Relaxed point defects in SrKBi2O6 (P21/m)

Each is one defect in a periodic cell, named by the atoms that it adds and removes. Nearby atoms may have rearranged, and its site needn't be the most stable one. Unless it was free, the lattice is the bulk crystal's, which may come from another functional.

One O vacancy (Bi16K8O47Sr8), relaxed in r2SCAN:
79
Lattice="-5.9945 -8.3919 5.963 5.9864 8.3919 6.0177 -0.0161 16.7837 23.9615" pbc="T T T"
O 1.507 4.022 4.421
O -1.198 0.359 4.87
O -2.827 -2.019 5.633
Bi -3.01 -4.158 5.976
Bi 2.969 4.232 6.01
Sr -0.002 2.338 6.102
O 1.273 4.583 7.282
O -1.69 -0.265 7.69
O 4.475 8.096 7.673
O -0.025 2.121 8.601
K -3.15 -2.083 8.962
Bi -0.015 0.015 8.985
Bi -0.011 4.25 9.004
K 2.883 6.329 8.968
O -0.058 6.353 9.442
O 1.529 3.989 10.413
O -1.227 0.297 10.725
O -1.302 3.899 10.695
O -2.851 -2.079 11.648
Sr 0.179 2.116 11.899
Bi -2.976 0.038 11.995
Sr -0.198 6.34 11.996
Bi 3.018 8.439 12.006
O 2.843 10.504 12.337
O 1.224 8.156 13.223
O 1.248 4.612 13.284
O -1.602 4.624 13.513
O -0.041 2.233 14.408
Bi -0.04 4.251 14.921
Bi -0.02 8.447 14.948
K -2.888 2.14 15.009
K 3.089 10.464 15.032
O -0.059 6.364 15.379
O -4.388 0.326 16.355
O 1.507 8.652 16.422
O 1.559 12.182 16.397
O -1.311 3.959 16.592
O -1.294 8.763 16.649
O -2.753 6.372 17.583
Bi -3.023 4.256 17.932
Sr -0.133 6.374 17.941
Sr 0.162 10.503 17.946
Bi 2.97 12.618 17.964
O 2.856 10.548 18.353
O 1.25 12.919 19.227
O 1.27 8.133 19.29
O -1.492 4.42 19.467
O -1.559 8.176 19.499
O 4.366 16.55 19.517
O 0.004 10.523 20.494
K -3.05 6.245 20.82
K 2.868 14.74 20.935
Bi -0.004 8.444 20.968
Bi -0.019 12.625 20.963
O -0.01 14.721 21.452
O 1.502 12.349 22.397
O -1.245 8.796 22.615
O -1.326 12.304 22.683
O -2.894 6.249 23.504
Bi -3.035 8.423 23.947
Sr 0.194 10.519 23.913
Bi 2.974 16.818 23.932
Sr -0.219 14.683 24.005
O 2.799 18.881 24.318
O 1.271 16.461 25.09
O 1.244 12.916 25.282
O -1.588 12.899 25.533
O -0.042 10.522 26.456
Bi 0.038 16.838 26.95
K -2.919 10.573 26.95
Bi -0.012 12.616 26.98
K 3.114 19.002 26.985
O 0.066 14.642 27.486
O -4.375 8.739 28.26
O -1.28 12.28 28.651
Sr -0.253 14.686 30.014
O 2.63 18.983 30.271
O 1.136 16.487 31.229
O -1.586 12.888 31.542
